Relaxed structures from a DFT study of As on Si's site next to F on O's site in SiO2 (P3221)

They can include metastable forms and reference structures, such as a clean host or a free molecule. Learned potentials proposed many of the starting structures, and made any amorphous part.

A periodic cell (AsFO95Si47, charge +2), relaxed in r2SCAN:
144
Lattice="-12.2978 4.2601 0 -2.4596 -12.7802 0 7.3787 4.2601 10.8319" pbc="T T T"
Si -10.905 -2.029 0.041
Si -6.016 -1.969 0.024
Si -1.108 -2.007 0.029
F -2.158 -6.18 0.496
O -12 -6.039 0.537
O -4.569 -10.266 0.602
O -7.041 -6.079 0.583
O -9.406 -1.758 0.577
O -4.524 -1.768 0.592
O -11.931 2.507 0.625
O -7.028 2.504 0.614
O -2.13 -11.083 1.127
O -9.522 -6.769 1.132
O -4.595 -6.865 1.211
O -2.08 -2.493 1.227
O -6.967 -2.447 1.242
O -9.476 1.778 1.178
O -4.572 1.796 1.177
O -11.732 -2.586 1.337
Si -11.004 -6.518 1.714
Si -3.574 -10.769 1.774
Si -6.13 -6.527 1.825
Si -8.448 -2.186 1.807
Si -3.56 -2.236 1.809
Si -10.935 2.038 1.804
Si -6.044 2.021 1.802
O -4.088 -3.638 2.42
O -6.588 -7.9 2.488
O -11.521 -7.841 2.454
O -8.985 -3.56 2.496
O -6.55 0.638 2.462
O -11.467 0.659 2.47
O -1.675 0.681 2.479
Si -0.175 -6.918 2.732
O -1.297 -8.039 2.772
O -10.949 -5.305 2.81
O -3.437 -9.574 2.856
O -5.993 -5.359 2.904
O -8.478 -1.059 2.957
O -3.544 -1.109 2.963
O 1.398 -1.109 2.973
O -6.021 3.146 2.968
O -0.779 -5.522 3.223
Si -9.987 -4.253 3.519
Si -7.561 -8.503 3.643
Si -5.052 -4.221 3.576
Si -2.622 0.042 3.622
Si -7.511 0.057 3.621
Si -9.989 4.31 3.621
Si -2.553 -8.542 3.7
Si -0.016 -4.163 3.708
O -11.162 -2.998 3.95
O -3.48 -7.306 4.148
O -8.492 -7.305 4.213
O -5.995 -3.064 4.175
O -1.051 -3.105 4.306
O -8.436 1.215 4.254
O -3.57 1.176 4.268
O 1.353 1.186 4.259
O -4.174 -4.862 4.763
O -9.244 -4.846 4.806
O -6.631 -0.603 4.808
O -1.683 -0.589 4.779
O -9.048 3.713 4.793
O -4.182 3.673 4.823
O 0.993 -4.727 4.864
O -1.873 -9.191 5.002
Si -3.663 -6.262 5.378
Si -8.614 -6.239 5.422
Si 1.28 -6.213 5.382
Si -6.06 -1.995 5.386
Si -1.157 -1.95 5.448
Si -8.515 2.327 5.421
Si -3.621 2.286 5.442
Si 1.233 2.202 5.508
O -9.517 -2.082 5.883
O -4.611 -1.759 6.045
O -7.171 -5.994 6.088
O -2.238 -6.022 6.094
O 0.309 -1.708 6.082
O -2.146 2.513 6.059
O 2.696 2.517 6.11
O -7.062 2.565 6.083
O 0.225 -6.795 6.423
O -4.716 -6.841 6.455
O -7.045 -2.591 6.531
O -2.149 -2.465 6.609
O 2.781 -2.454 6.586
O -4.605 1.783 6.625
O -7.145 5.992 6.564
O 0.279 1.605 6.665
Si -8.519 -2.413 7.133
Si -6.125 -6.57 7.194
Si -1.197 -6.56 7.195
Si -3.629 -2.278 7.222
Si 1.309 -2.274 7.211
Si -6.073 2.018 7.235
Si -1.19 1.964 7.246
Si 3.721 1.999 7.241
O -1.666 -7.953 7.842
O -4.133 -3.691 7.811
O 0.802 -3.68 7.813
O -6.624 0.609 7.82
O -9.033 -3.742 7.864
O -1.789 0.601 7.856
O 3.191 0.596 7.858
O -4.175 4.828 7.87
O 3.77 -5.445 8.198
O -5.974 -5.476 8.369
O -1.026 -5.467 8.362
O -3.61 -1.193 8.426
O -1.08 3.078 8.412
O 3.821 3.077 8.434
O 1.372 -1.221 8.457
O -6.035 3.066 8.47
Si -7.552 -0.12 8.893
Si -5.056 -4.308 8.985
Si -0.122 -4.296 8.993
Si -2.663 -0.044 9.043
Si 2.227 0.017 8.992
Si -0.14 4.236 9.028
Si 2.318 -8.561 9.057
Si -5.068 4.218 9.075
O 3.683 -3.226 9.518
O -6.023 -3.16 9.588
O -1.077 -3.157 9.621
O 1.4 -7.38 9.657
O -3.581 1.082 9.749
O 1.344 1.122 9.722
O -5.996 5.367 9.72
O -1.064 5.397 9.658
O -6.706 -0.692 10.128
O -4.117 -4.877 10.173
O 0.832 -4.869 10.165
O -1.657 -0.647 10.16
O 3.252 -0.574 10.204
O 0.82 3.647 10.191
O 5.716 3.624 10.223
O -4.158 3.578 10.261
As 3.669 -2.091 10.733
Si 1.337 -6.258 10.821
Si -6.092 -2.062 10.763
Si -1.147 -2.04 10.778
Si -1.116 6.525 10.818

A periodic cell (AsFO95Si47), relaxed in r2SCAN:
144
Lattice="-12.2978 4.2601 0 -2.4596 -12.7802 0 7.3787 4.2601 10.8319" pbc="T T T"
Si -6.195 -10.515 0.018
Si -8.553 -6.223 0.016
Si -3.605 -6.236 0.02
Si -6.083 -1.977 0.02
As -13.353 -7.475 0.595
O -7.058 -6.004 0.588
O -9.532 -1.765 0.631
O -7.114 2.538 0.62
O -2.148 -5.999 0.668
O -4.62 -1.743 0.651
O -12.039 2.453 0.692
O -4.867 -10.106 0.806
O -12.064 -6.257 0.836
O -2.411 -10.671 0.86
O -2.188 -2.589 1.122
O -11.981 -2.523 1.15
O -4.739 1.616 1.102
O -9.554 1.795 1.107
O -9.479 -6.71 1.246
O -4.615 -6.743 1.175
O -7.078 -2.443 1.206
Si -3.725 -10.666 1.782
Si -6.089 -6.502 1.785
Si -1.132 -6.53 1.809
Si -3.616 -2.276 1.799
Si -8.555 -2.248 1.823
Si -10.979 1.991 1.823
Si -6.147 1.975 1.786
Si -10.924 -6.567 1.945
O -6.636 -7.878 2.417
O -1.663 -7.907 2.448
O -6.736 0.625 2.431
O -1.638 0.651 2.375
O -9.056 -3.643 2.456
O -4.166 -3.637 2.458
O -11.441 0.597 2.479
O -11.291 -7.975 2.669
O -3.472 -1.151 2.947
O -5.992 3.085 2.946
O -3.547 -9.664 3.032
O -10.91 -5.388 3.05
O -6.045 -5.385 2.956
O -1.022 -5.423 2.985
O -8.553 -1.146 3.009
O 1.428 -1.147 2.986
Si -7.54 -8.53 3.583
Si -2.597 -8.505 3.616
Si -5.108 -4.251 3.616
Si -0.097 -4.275 3.633
Si -7.617 0.009 3.632
Si -2.54 0.011 3.562
Si -9.949 -4.247 3.66
Si -9.951 4.239 3.694
O -3.547 -7.348 4.21
O -1.043 -3.118 4.241
O -3.489 1.142 4.211
O 1.401 1.194 4.188
O -8.504 -7.42 4.25
O -10.843 -3.096 4.345
O -6.034 -3.099 4.259
O -8.536 1.157 4.297
O -1.575 -0.595 4.711
O -4.111 3.643 4.728
O -1.667 -9.104 4.798
O -8.985 -4.885 4.788
O -4.177 -4.873 4.783
O 0.829 -4.861 4.821
O -6.639 -0.596 4.765
O -9.189 3.623 4.965
Si -8.519 -6.295 5.411
Si -3.606 -6.253 5.39
Si -6.077 -1.963 5.409
Si -1.105 -1.983 5.391
Si -3.588 2.261 5.373
Si 1.321 2.276 5.397
Si 1.357 -6.227 5.497
Si -8.57 2.238 5.499
O -7.035 -6.111 6.006
O -2.132 -6.019 5.998
O -4.601 -1.688 5.999
O -2.145 2.497 6.048
O -7.08 2.553 6.027
O 0.348 -1.778 6.063
O 2.776 2.499 6.056
O -9.506 -1.699 6.186
O -2.146 -2.448 6.535
O 0.318 1.733 6.543
O -4.616 1.76 6.515
O -4.566 -6.801 6.57
O 0.322 -6.715 6.638
O -7.034 -2.466 6.61
O -7.062 6.025 6.593
O 2.788 -2.572 6.695
Si -6.038 -6.579 7.183
Si -1.171 -6.498 7.205
Si -3.611 -2.213 7.165
Si -6.065 2.02 7.165
Si -1.136 1.979 7.199
Si 3.775 2.018 7.233
Si 1.306 -2.273 7.27
Si -8.469 -2.241 7.308
O -4.16 -3.617 7.746
O -6.659 0.638 7.737
O -1.676 -7.889 7.844
O -1.655 0.598 7.847
O -4.092 4.828 7.85
O -8.987 -3.647 7.902
O 0.728 -3.629 7.92
O 3.242 0.652 7.901
O -5.994 -5.429 8.314
O -1.201 -5.357 8.35
O -3.542 -1.132 8.359
O 1.372 -1.126 8.405
O -5.979 3.093 8.371
O -1.056 3.093 8.366
O 3.848 3.157 8.379
O 3.95 -5.44 8.526
Si -5.061 -4.261 8.913
Si 2.34 -8.504 9.046
Si -0.269 -4.236 9.037
Si -2.616 0.012 9.011
Si -7.478 0.082 9.009
Si -5.051 4.245 9.012
Si -0.142 4.253 9.004
Si 2.303 0.02 9.054
O -5.988 -3.145 9.641
O -3.543 1.185 9.615
O -5.987 5.411 9.618
O -1.101 5.38 9.64
O 1.436 -7.329 9.673
O -1.189 -3.074 9.671
O 3.842 -3.083 9.673
O 1.349 1.146 9.703
O -4.103 -4.883 10.07
F -6.389 -0.274 10.085
O 0.594 -4.898 10.223
O -1.719 -0.582 10.219
O 3.248 -0.591 10.215
O 5.697 3.625 10.225
O -4.147 3.656 10.212
O 0.793 3.659 10.18
Si 6.204 2.217 10.826
Si -3.612 2.26 10.819
Si -1.166 6.526 10.772

A periodic cell (AsFO95Si47, charge -2), relaxed in r2SCAN:
144
Lattice="-12.2978 4.2601 0 -2.4596 -12.7802 0 7.3787 4.2601 10.8319" pbc="T T T"
Si -6.12 -10.498 0.014
Si -10.951 -1.999 0.001
Si -3.615 -6.29 0.067
Si -8.729 -6.328 0.17
O -10.533 -6.269 0.298
O -7.045 -6.169 0.502
O -4.61 -1.724 0.647
O -12.015 2.45 0.627
O -4.732 -10.189 0.747
O -2.194 -5.871 0.737
O -9.521 -1.655 0.686
O -7.126 2.518 0.654
O -2.303 -11.124 1.015
O -9.554 1.69 1.126
O -4.687 1.71 1.128
O -7.066 -2.454 1.165
O -2.175 -2.532 1.163
O -11.953 -2.423 1.196
O -4.605 -6.679 1.281
Si -3.658 -10.8 1.78
O -8.926 -6.876 1.822
Si -6.143 -6.518 1.772
Si -1.144 -6.494 1.785
Si -3.633 -2.286 1.806
Si -8.527 -2.239 1.814
Si -10.994 1.984 1.783
Si -6.114 2.005 1.804
Si -10.542 -6.629 1.867
O -1.684 -7.914 2.35
O -11.43 -7.893 2.386
O -4.191 -3.665 2.418
O -9.061 -3.635 2.408
O -1.757 0.603 2.427
O 0.78 -3.64 2.465
O -6.649 0.627 2.452
O -6.501 -7.896 2.558
O -10.907 -5.418 2.923
O -6.152 -5.338 2.914
O 1.419 -1.115 2.897
O -3.476 -9.733 2.99
O -1.046 -5.463 3.037
O -8.443 -1.186 3.037
O -3.564 -1.2 2.998
O -5.994 3.114 2.965
Si -9.922 4.278 3.539
Si -7.521 -8.525 3.629
Si -2.558 -8.544 3.556
Si -9.968 -4.28 3.583
Si -5.142 -4.28 3.579
Si -0.128 -4.287 3.635
Si -7.528 -0.011 3.647
Si -2.643 -0.028 3.611
O -3.496 -7.422 4.229
O 1.436 1.153 4.198
O -1.09 -3.151 4.256
O -10.854 -3.124 4.288
O -5.984 -3.098 4.282
O -8.504 1.102 4.282
O -3.592 1.084 4.279
O -8.477 -7.483 4.403
O -1.568 -9.111 4.706
O -4.194 -4.95 4.71
O -9.013 -4.915 4.723
O -9.042 3.622 4.731
O 0.839 -4.871 4.789
O -6.543 -0.597 4.783
O -1.674 -0.637 4.753
O -4.147 3.582 4.79
Si -8.503 -6.262 5.442
Si -3.616 -6.297 5.375
Si 1.359 -6.255 5.447
Si -1.158 -2.016 5.405
Si -8.556 2.245 5.426
Si -3.649 2.206 5.444
Si 1.359 2.272 5.359
Si -6.054 -1.984 5.456
O -7.029 -5.997 6.038
O -2.17 -6.003 6.032
O 0.306 -1.762 6.016
O -7.089 2.476 6.04
O 2.808 2.483 6.035
O -4.599 -1.753 6.114
O -9.522 -1.718 6.149
O -2.178 2.448 6.064
O -4.603 -6.83 6.542
O 0.322 1.802 6.505
O 0.298 -6.748 6.563
O -7.079 -2.481 6.588
O -2.143 -2.521 6.573
O 2.725 -2.488 6.591
O -4.646 1.7 6.605
O -7.028 6.11 6.658
Si -6.051 -6.546 7.202
Si -1.16 -6.494 7.199
Si 1.266 -2.228 7.232
Si -6.128 1.913 7.228
Si -1.127 1.983 7.198
Si 3.783 2.035 7.244
Si -3.577 -2.254 7.27
Si -8.493 -2.195 7.327
O -1.67 -7.891 7.828
O -6.729 0.538 7.779
O -4.17 4.863 7.824
O -4.083 -3.653 7.888
O -9.041 -3.628 7.875
O 0.668 -3.539 7.942
O -1.58 0.594 7.853
O 3.287 0.649 7.893
O 1.345 -1.044 8.313
O -6.044 3.089 8.344
O -5.947 -5.443 8.363
O -1.111 -5.389 8.365
O -3.439 -1.122 8.401
O -1.059 3.12 8.35
O 3.787 3.178 8.383
O 3.898 -5.396 8.51
Si 2.318 -8.499 9.03
Si -5.092 -4.232 9.021
Si 2.323 0.005 9.027
Si -5.094 4.212 8.986
Si -0.142 4.275 8.996
Si -0.256 -4.218 9.095
Si -2.435 -0.046 9.089
Si -7.302 -0.045 9.258
O -6.127 -3.11 9.492
O -1.076 5.428 9.627
O 1.402 -7.358 9.694
O -3.347 1.12 9.732
O 1.417 1.172 9.675
O -6.023 5.35 9.662
O -1.277 -3.239 9.825
O 3.85 -3.267 9.877
F -6.021 0.799 10.039
O 3.234 -0.692 10.149
O -1.381 -0.62 10.148
O -4.122 3.601 10.121
O -4.218 -4.876 10.223
O 0.721 -4.881 10.195
O 5.679 3.592 10.178
O 0.79 3.667 10.171
As -6.104 -1.734 10.69
Si 6.204 2.214 10.819
Si 1.314 2.29 10.828
Si -1.189 6.527 10.812
